Relaxed structures from a DFT study of an adlayer of EtCp on Al/Co-terminated CoAl(110)

They can include metastable forms and reference structures, such as a clean host or a free molecule. Learned potentials proposed many of the starting structures, and made any amorphous part.

A slab (Al56C49Co56H63), relaxed in rev-vdW-DF2 with the first 56 atoms held:
224
Lattice="13.9062 0 0 -4.6354 11.472 0 0 0 27.5" pbc="T T F"
Al 0 0 6
Al 6.953 0 6
Co 4.635 0.819 6
Co 11.589 0.819 6
Al 2.318 1.639 6
Al 9.271 1.639 6
Co 0 2.458 6
Co 6.953 2.458 6
Al 4.635 3.278 6
Al 11.589 3.278 6
Co 2.318 4.097 6
Co 9.271 4.097 6
Al 0 4.917 6
Al 6.953 4.917 6
Co -2.318 5.736 6
Co 4.635 5.736 6
Al 2.318 6.555 6
Al 9.271 6.555 6
Co 0 7.375 6
Co 6.953 7.375 6
Al -2.318 8.194 6
Al 4.635 8.194 6
Co 2.318 9.014 6
Co 9.271 9.014 6
Al 0 9.833 6
Al 6.953 9.833 6
Co -2.318 10.653 6
Co 4.635 10.653 6
Al 3.477 0 8.007
Al 10.43 0 8.007
Co 1.159 0.819 8.007
Co 8.112 0.819 8.007
Al 5.794 1.639 8.007
Al 12.747 1.639 8.007
Co 3.477 2.458 8.007
Co 10.43 2.458 8.007
Al 1.159 3.278 8.007
Al 8.112 3.278 8.007
Co -1.159 4.097 8.007
Co 5.794 4.097 8.007
Al 3.477 4.917 8.007
Al 10.43 4.917 8.007
Co 1.159 5.736 8.007
Co 8.112 5.736 8.007
Al -1.159 6.555 8.007
Al 5.794 6.555 8.007
Co 3.477 7.375 8.007
Co 10.43 7.375 8.007
Al 1.159 8.194 8.007
Al 8.112 8.194 8.007
Co -1.159 9.014 8.007
Co 5.794 9.014 8.007
Al -3.477 9.833 8.007
Al 3.477 9.833 8.007
Co 1.159 10.653 8.007
Co 8.112 10.653 8.007
Co 4.635 0.806 10.004
Co 11.601 0.828 9.981
Al 2.317 1.636 10.026
Al 9.278 1.636 10.017
Co 0.014 2.466 10.046
Co 6.959 2.453 9.98
Al 4.647 3.281 10.012
Al 11.591 3.28 10.01
Co 2.3 4.088 10.024
Co 9.264 4.102 9.987
Al -0.006 4.909 10.04
Al 6.952 4.91 10.014
Co 4.646 5.744 9.992
Co 11.569 5.737 9.992
Al 2.323 6.56 10.001
Al 9.26 6.555 10.025
Co -0.002 7.387 9.998
Co 6.945 7.38 9.988
Al -2.324 8.195 10.017
Al 4.65 8.2 10.035
Co 2.315 9.011 10.019
Co 9.266 9.023 10.001
Al 6.951 9.835 10.021
Co -2.309 10.646 10.011
Co 4.634 10.65 9.996
Al -4.619 11.467 10.031
Al 2.309 11.454 10.025
Al 0.015 9.823 10.061
Al 10.427 0.06 11.972
Co 1.237 0.807 12.029
Co 8.076 0.808 11.998
Al 12.806 1.59 12.003
Al 5.775 1.66 11.978
Co 3.466 2.469 11.971
Co 10.463 2.5 12.003
Al 8.162 3.201 11.976
Co -1.28 4.088 12.045
Al 3.53 4.858 11.975
Al 10.363 4.965 12.031
Co 8.027 5.705 12.026
Co 1.22 5.771 11.963
Al -1.151 6.478 11.972
Al 5.777 6.6 12.022
Co 3.496 7.319 12
Co 10.425 7.386 12.009
Al 8.12 8.128 11.965
Co -1.176 8.916 12.03
Al 3.533 9.755 11.989
Co 8.087 10.656 12.015
Al -1.101 11.394 12.03
Co 5.844 4.106 12.052
Al 1.149 8.183 12.098
Co 5.857 9.101 12.101
Al -3.478 9.822 12.07
Co 1.242 10.686 12.133
Al 1.11 3.355 12.23
H 1.506 5.476 13.616
H -1.01 8.224 13.621
C 12.12 2.938 13.721
C 7.305 4.329 13.682
H 3.739 6.84 13.741
C 7.276 9.216 13.698
C 2.751 10.85 13.708
C 2.352 0.679 13.795
C 3.481 1.651 13.809
H 10.508 7.179 13.831
C 2.899 2.962 13.928
C 1.476 6.613 13.877
C 8.066 0.651 14.035
C 1.126 1.427 13.975
C 10.691 2.692 14.049
H 7.997 3.521 13.996
H 7.851 8.307 13.98
C -1.894 8.849 14.015
H 3.348 9.953 13.992
H 12.8 2.146 14.085
C 5.916 4.141 14.14
C 7.717 5.692 14.085
C 2.753 7.296 14.07
C 7.964 10.483 14.055
H 9.133 0.62 14.248
H 4.438 1.373 14.243
C 1.442 2.859 14.242
C -1.483 4.304 14.175
C -3.218 8.25 14.175
C 5.921 9.289 14.27
H 9.019 10.437 14.344
C 1.434 10.89 14.348
H -2.172 11.184 14.293
H 10.421 1.692 14.389
H 5.575 3.149 14.441
H 3.457 3.787 14.372
H -0.475 4.623 14.41
H 8.744 5.87 14.41
H 0.308 0.956 14.529
H 5.365 8.391 14.534
H 0.933 9.962 14.612
C 10.3 3.789 14.913
C 6.639 6.178 14.936
C 7.232 1.297 15.016
C 11.314 4.713 15.029
C 5.618 5.26 15.024
C 0.661 6.99 14.991
C 7.088 11.146 15.001
C 6.085 0.565 15.25
H -0.362 6.668 15.161
C -1.627 9.579 15.199
C 5.919 10.433 15.181
C 2.67 8.027 15.275
H -0.705 10.1 15.418
H 9.377 3.827 15.496
H 6.695 7.085 15.53
C 10.188 8.665 15.465
H 12.017 0.546 15.587
H 7.522 2.18 15.589
C 1.069 3.338 15.645
H 3.556 5.551 15.664
H 3.471 8.601 15.731
H -0.012 3.215 15.806
H 1.279 4.417 15.755
H -2.18 6.713 15.781
C 1.389 7.83 15.845
H 8.734 7.181 15.94
H 8.095 8.82 15.974
H 3.924 10.682 16.009
C 4.538 5.247 16.069
C 11.369 5.734 16.127
C -2.727 9.479 16.052
C 8.979 8.211 16.231
H 4.778 1.901 16.313
C 4.972 10.608 16.34
H 4.283 0.224 16.409
C 5.169 0.874 16.411
H 4.412 4.199 16.397
H 10.344 5.896 16.496
H 9.867 1.279 16.695
H 1.596 1.484 16.69
H 2.877 2.712 16.726
C 1.789 2.567 16.763
H 5.024 9.681 16.945
H -0.61 5.174 17.019
H 4.918 7.175 17.028
H -2.79 9.923 17.046
C 0.889 8.394 17.142
H 0.834 9.494 17.071
C 9.921 0.327 17.245
C -1.666 5.271 17.308
C 4.856 6.108 17.291
H -0.146 8.052 17.304
H 10.93 0.248 17.679
H 1.439 2.908 17.75
H 11.9 4.295 17.687
H 5.818 5.814 17.738
C 5.887 0.774 17.766
H 6.701 1.511 17.833
C 9.131 8.265 17.755
H 1.694 11.25 17.916
H 9.2 0.377 18.074
H -1.722 6.001 18.131
H 4.071 6.003 18.053
H 10.016 7.709 18.098
H 9.224 9.3 18.116
H 8.243 7.828 18.236
H 2.787 8.386 18.23
C 1.755 8.025 18.352
H 1.797 6.933 18.484
H 5.185 0.967 18.592
H 1.35 8.467 19.275

A slab (Al56C49Co56H63), relaxed in rev-vdW-DF2 with the first 56 atoms held:
224
Lattice="13.9062 0 0 -4.6354 11.472 0 0 0 27.5" pbc="T T F"
Al 0 0 6
Al 6.953 0 6
Co 4.635 0.819 6
Co 11.589 0.819 6
Al 2.318 1.639 6
Al 9.271 1.639 6
Co 0 2.458 6
Co 6.953 2.458 6
Al 4.635 3.278 6
Al 11.589 3.278 6
Co 2.318 4.097 6
Co 9.271 4.097 6
Al 0 4.917 6
Al 6.953 4.917 6
Co -2.318 5.736 6
Co 4.635 5.736 6
Al 2.318 6.555 6
Al 9.271 6.555 6
Co 0 7.375 6
Co 6.953 7.375 6
Al -2.318 8.194 6
Al 4.635 8.194 6
Co 2.318 9.014 6
Co 9.271 9.014 6
Al 0 9.833 6
Al 6.953 9.833 6
Co -2.318 10.653 6
Co 4.635 10.653 6
Al 3.477 0 8.007
Al 10.43 0 8.007
Co 1.159 0.819 8.007
Co 8.112 0.819 8.007
Al 5.794 1.639 8.007
Al 12.747 1.639 8.007
Co 3.477 2.458 8.007
Co 10.43 2.458 8.007
Al 1.159 3.278 8.007
Al 8.112 3.278 8.007
Co -1.159 4.097 8.007
Co 5.794 4.097 8.007
Al 3.477 4.917 8.007
Al 10.43 4.917 8.007
Co 1.159 5.736 8.007
Co 8.112 5.736 8.007
Al -1.159 6.555 8.007
Al 5.794 6.555 8.007
Co 3.477 7.375 8.007
Co 10.43 7.375 8.007
Al 1.159 8.194 8.007
Al 8.112 8.194 8.007
Co -1.159 9.014 8.007
Co 5.794 9.014 8.007
Al -3.477 9.833 8.007
Al 3.477 9.833 8.007
Co 1.159 10.653 8.007
Co 8.112 10.653 8.007
Co 4.638 0.812 9.997
Co 11.608 0.818 9.993
Al 2.315 1.643 10.024
Al 9.263 1.622 9.999
Co 6.952 2.454 9.975
Al 4.649 3.289 9.999
Al 11.589 3.276 10.03
Co 2.296 4.091 10.023
Co 9.268 4.097 10.025
Al 0 4.909 10.044
Al 6.943 4.915 9.996
Co 4.644 5.748 9.979
Co 11.57 5.721 10.013
Al 2.321 6.561 9.995
Al 9.256 6.552 10.019
Co 0.002 7.391 9.998
Co 6.94 7.392 9.984
Al -2.321 8.197 9.996
Al 4.646 8.204 10.04
Co 2.316 9.007 10.015
Co 9.274 9.032 9.999
Al 6.964 9.841 10.028
Co 4.632 10.648 9.995
Co -2.311 10.658 10.008
Al 2.307 11.453 10.024
Al 0.016 0 10.055
Co 0.014 2.464 10.05
Al 0.012 9.831 10.058
Co 3.486 2.501 11.947
Al 3.525 4.872 11.946
Co 10.422 7.412 11.942
Al 10.426 0.037 11.968
Co 8.054 0.801 12.007
Co 1.245 0.864 12.048
Al 12.781 1.601 12.034
Al 5.771 1.676 11.972
Co 10.399 2.428 11.972
Al 8.122 3.216 11.969
Co -1.238 4.082 12.05
Co 5.829 4.14 12.04
Co 7.952 5.743 11.979
Co 1.231 5.821 11.986
Al -1.141 6.492 11.957
Al 5.738 6.64 12.017
Co 3.447 7.33 12.011
Al 8.132 8.148 11.958
Co -1.217 8.931 12.013
Al 3.528 9.744 11.992
Al -1.1 11.419 12.012
Al 10.342 4.995 12.097
Al 1.118 8.233 12.104
Co 5.871 9.128 12.094
Al -3.449 9.862 12.079
Co 8.118 10.631 12.084
Co 1.236 10.703 12.129
Al 1.106 3.393 12.274
C 7.301 4.443 13.637
H 1.425 5.615 13.627
H -1.094 8.335 13.571
C 7.428 9.227 13.731
C 2.731 10.805 13.712
C 2.426 0.738 13.783
C 3.582 1.685 13.773
C 11.249 2.192 13.809
C 1.796 6.73 13.788
H 10.499 7.045 13.774
C 3.03 3.009 13.909
C 10.087 3.025 13.92
C 12.437 3.084 13.854
C 1.226 1.516 14.005
H 8.03 3.707 14.004
C 11.971 4.441 14.049
H 7.958 8.287 14.002
C -2.056 8.877 13.968
H 3.319 9.898 14.003
C 8.035 0.607 14.06
C 10.493 4.434 14.088
C 7.604 5.833 14.059
H 3.889 5.984 14.084
C 3.234 6.861 14.095
H 4.543 1.393 14.192
C 5.956 4.148 14.176
H 8.621 6.165 14.245
C 8.153 10.424 14.21
H 9.11 0.596 14.253
H 11.28 1.208 14.278
C 1.59 2.941 14.263
H 3.617 3.816 14.344
C -3.17 7.996 14.322
C 6.056 9.324 14.264
C 1.406 10.84 14.338
H -2.136 11.242 14.285
H 9.219 2.619 14.431
H -0.583 2.755 14.38
H 5.693 3.119 14.426
H 5.438 8.444 14.413
H 9.22 10.363 14.437
H 0.396 1.058 14.55
H 0.879 9.921 14.571
H -1.522 6.436 14.72
H -0.151 5.332 14.825
C 1.122 7.506 14.789
H 9.998 5.032 14.859
H 0.051 7.632 14.906
C -1.231 5.404 14.965
C 6.588 6.191 15.021
C 7.205 1.218 15.073
C 5.665 5.17 15.16
C -1.749 9.593 15.185
C 6.059 10.401 15.236
C 7.292 11.033 15.189
C 6.063 0.471 15.29
C 3.336 7.678 15.271
H -0.904 10.256 15.32
H 7.504 2.08 15.672
C 1.293 3.488 15.658
H 1.659 4.529 15.733
H 6.646 7.074 15.655
C 2.062 8.039 15.7
C 10.384 8.21 15.669
H 0.216 3.534 15.845
H 4.25 7.839 15.839
H 12.244 0.347 15.88
H 4.029 10.338 15.954
H 8.948 6.643 16.078
H 4.17 1.071 16.171
H 3.737 5.406 16.156
C -2.637 9.208 16.175
C 4.734 4.961 16.324
C 5.021 10.664 16.296
H 4.564 3.877 16.42
C -1.589 5.175 16.443
H 9.576 0.278 16.475
C 5.135 0.627 16.467
H 7.749 8.84 16.528
H 11.264 5.411 16.64
C 9.453 7.473 16.59
H 2.999 2.619 16.736
H -1.425 4.129 16.748
H 1.536 1.613 16.765
C 1.904 2.652 16.793
H 0.244 11.093 16.837
C 1.703 8.725 16.986
H 0.624 8.951 16.978
H -0.971 5.822 17.087
H 2.231 9.69 17.076
H -2.624 9.557 17.209
H 5.983 2.458 17.327
C 8.411 8.367 17.266
H 10.065 7.007 17.384
H 5.395 8.887 17.525
C 5.729 1.431 17.625
C 5.286 5.497 17.648
H 5.408 6.59 17.622
C 5.332 9.98 17.635
H 1.635 3.08 17.772
H 8.893 9.178 17.832
H 6.272 5.06 17.873
H 6.65 0.958 18.001
H 7.793 7.786 17.969
H 6.292 10.325 18.046
H 1.487 6.891 18.148
C 2.022 7.852 18.208
H 3.098 7.632 18.269
H 4.543 10.2 18.371
H 5.012 1.495 18.457
H 4.602 5.259 18.476
H 1.724 8.354 19.142

A slab (Al56C49Co56H63), relaxed in rev-vdW-DF2 with the first 56 atoms held:
224
Lattice="13.9062 0 0 -4.6354 11.472 0 0 0 27.5" pbc="T T F"
Al 0 0 6
Al 6.953 0 6
Co 4.635 0.819 6
Co 11.589 0.819 6
Al 2.318 1.639 6
Al 9.271 1.639 6
Co 0 2.458 6
Co 6.953 2.458 6
Al 4.635 3.278 6
Al 11.589 3.278 6
Co 2.318 4.097 6
Co 9.271 4.097 6
Al 0 4.917 6
Al 6.953 4.917 6
Co -2.318 5.736 6
Co 4.635 5.736 6
Al 2.318 6.555 6
Al 9.271 6.555 6
Co 0 7.375 6
Co 6.953 7.375 6
Al -2.318 8.194 6
Al 4.635 8.194 6
Co 2.318 9.014 6
Co 9.271 9.014 6
Al 0 9.833 6
Al 6.953 9.833 6
Co -2.318 10.653 6
Co 4.635 10.653 6
Al 3.477 0 8.007
Al 10.43 0 8.007
Co 1.159 0.819 8.007
Co 8.112 0.819 8.007
Al 5.794 1.639 8.007
Al 12.747 1.639 8.007
Co 3.477 2.458 8.007
Co 10.43 2.458 8.007
Al 1.159 3.278 8.007
Al 8.112 3.278 8.007
Co -1.159 4.097 8.007
Co 5.794 4.097 8.007
Al 3.477 4.917 8.007
Al 10.43 4.917 8.007
Co 1.159 5.736 8.007
Co 8.112 5.736 8.007
Al -1.159 6.555 8.007
Al 5.794 6.555 8.007
Co 3.477 7.375 8.007
Co 10.43 7.375 8.007
Al 1.159 8.194 8.007
Al 8.112 8.194 8.007
Co -1.159 9.014 8.007
Co 5.794 9.014 8.007
Al -3.477 9.833 8.007
Al 3.477 9.833 8.007
Co 1.159 10.653 8.007
Co 8.112 10.653 8.007
Co 4.635 0.806 10.004
Co 11.601 0.828 9.981
Al 2.317 1.636 10.026
Al 9.278 1.636 10.017
Co 0.014 2.466 10.046
Co 6.959 2.453 9.98
Al 4.647 3.281 10.012
Al 11.591 3.28 10.01
Co 2.3 4.088 10.024
Co 9.264 4.102 9.987
Al -0.006 4.909 10.04
Al 6.952 4.91 10.013
Co 4.646 5.744 9.992
Co 11.569 5.737 9.992
Al 2.323 6.56 10.001
Al 9.26 6.555 10.025
Co -0.002 7.387 9.998
Co 6.945 7.38 9.988
Al -2.324 8.195 10.017
Al 4.65 8.2 10.034
Co 2.315 9.011 10.019
Co 9.266 9.023 10.001
Al 6.951 9.835 10.02
Co -2.309 10.646 10.011
Co 4.634 10.65 9.996
Al -4.618 11.467 10.031
Al 2.309 11.454 10.025
Al 0.015 9.823 10.061
Al 10.427 0.06 11.972
Co 1.237 0.807 12.029
Co 8.076 0.808 11.998
Al 12.806 1.59 12.003
Al 5.775 1.66 11.978
Co 3.466 2.469 11.971
Co 10.464 2.5 12.003
Al 8.162 3.201 11.976
Co -1.28 4.088 12.045
Al 3.53 4.858 11.975
Al 10.363 4.965 12.031
Co 8.027 5.705 12.026
Co 1.22 5.771 11.964
Al -1.151 6.478 11.972
Al 5.777 6.6 12.021
Co 3.496 7.319 12
Co 10.425 7.386 12.008
Al 8.12 8.128 11.965
Co -1.176 8.916 12.03
Al 3.533 9.755 11.989
Co 8.087 10.656 12.015
Al -1.101 11.394 12.03
Co 5.844 4.106 12.052
Al 1.149 8.182 12.098
Co 5.857 9.101 12.101
Al -3.478 9.822 12.07
Co 1.242 10.686 12.133
Al 1.11 3.355 12.23
H 1.506 5.476 13.616
H -1.01 8.224 13.621
C 12.12 2.938 13.722
C 7.305 4.328 13.682
H 3.74 6.838 13.74
C 7.277 9.216 13.697
C 2.752 10.85 13.708
C 2.351 0.678 13.795
C 3.481 1.649 13.809
H 10.506 7.181 13.831
C 2.899 2.962 13.928
C 1.477 6.614 13.878
C 8.066 0.651 14.035
C 1.125 1.426 13.975
C 10.691 2.692 14.049
H 7.997 3.521 13.996
H 7.852 8.307 13.979
C -1.894 8.849 14.015
H 3.349 9.953 13.992
H 12.8 2.147 14.086
C 5.916 4.14 14.14
C 7.717 5.692 14.085
C 2.755 7.295 14.069
C 7.964 10.483 14.054
H 9.133 0.62 14.248
H 4.438 1.372 14.243
C 1.442 2.859 14.241
C -1.482 4.305 14.175
C -3.219 8.251 14.175
C 5.922 9.289 14.269
H 9.02 10.437 14.342
C 1.435 10.889 14.349
H -2.173 11.183 14.294
H 10.421 1.693 14.389
H 5.575 3.148 14.441
H 3.457 3.787 14.372
H -0.474 4.624 14.41
H 8.744 5.87 14.409
H 0.308 0.956 14.528
H 5.365 8.391 14.534
H 0.932 9.961 14.611
C 10.3 3.79 14.912
C 6.639 6.178 14.935
C 7.232 1.296 15.017
C 11.314 4.714 15.028
C 5.618 5.26 15.024
C 0.663 6.991 14.992
C 7.089 11.146 15
H -0.36 6.67 15.164
C -1.626 9.579 15.2
C 5.92 10.434 15.18
C 6.085 0.564 15.251
C 2.673 8.027 15.274
H -0.704 10.098 15.418
H 9.377 3.828 15.495
H 6.694 7.086 15.529
C 10.188 8.667 15.465
H 12.019 0.546 15.586
H 7.522 2.179 15.59
C 1.069 3.338 15.645
H 3.556 5.551 15.664
H 3.475 8.601 15.729
H -0.012 3.215 15.806
H 1.28 4.417 15.755
H -2.178 6.715 15.777
C 1.392 7.831 15.844
H 8.73 7.185 15.938
H 8.095 8.825 15.975
H 3.925 10.681 16.009
C 4.538 5.246 16.069
C 11.369 5.736 16.125
C -2.726 9.479 16.052
C 8.977 8.214 16.23
H 4.773 1.897 16.311
C 4.973 10.609 16.339
H 4.286 0.217 16.413
C 5.169 0.872 16.412
H 4.412 4.198 16.396
H 10.343 5.9 16.491
H 9.864 1.28 16.692
H 1.597 1.484 16.689
H 2.877 2.713 16.727
C 1.79 2.567 16.762
H 5.027 9.682 16.945
H -0.614 5.172 17.021
H 4.919 7.174 17.03
H -2.789 9.923 17.046
C 0.895 8.397 17.142
H 0.851 9.498 17.073
C 9.922 0.329 17.243
C -1.67 5.273 17.308
C 4.857 6.107 17.292
H -0.144 8.065 17.301
H 10.931 0.252 17.675
H 1.438 2.907 17.75
H 11.892 4.3 17.689
H 5.82 5.812 17.738
C 5.889 0.779 17.766
H 6.7 1.519 17.83
C 9.131 8.264 17.754
H 1.7 11.258 17.92
H 9.202 0.379 18.072
H -1.724 6.005 18.129
H 4.072 6.001 18.054
H 10.015 7.705 18.095
H 9.226 9.299 18.117
H 8.242 7.829 18.235
H 2.79 8.369 18.235
C 1.754 8.017 18.353
H 1.785 6.924 18.482
H 5.187 0.973 18.592
H 1.35 8.459 19.276
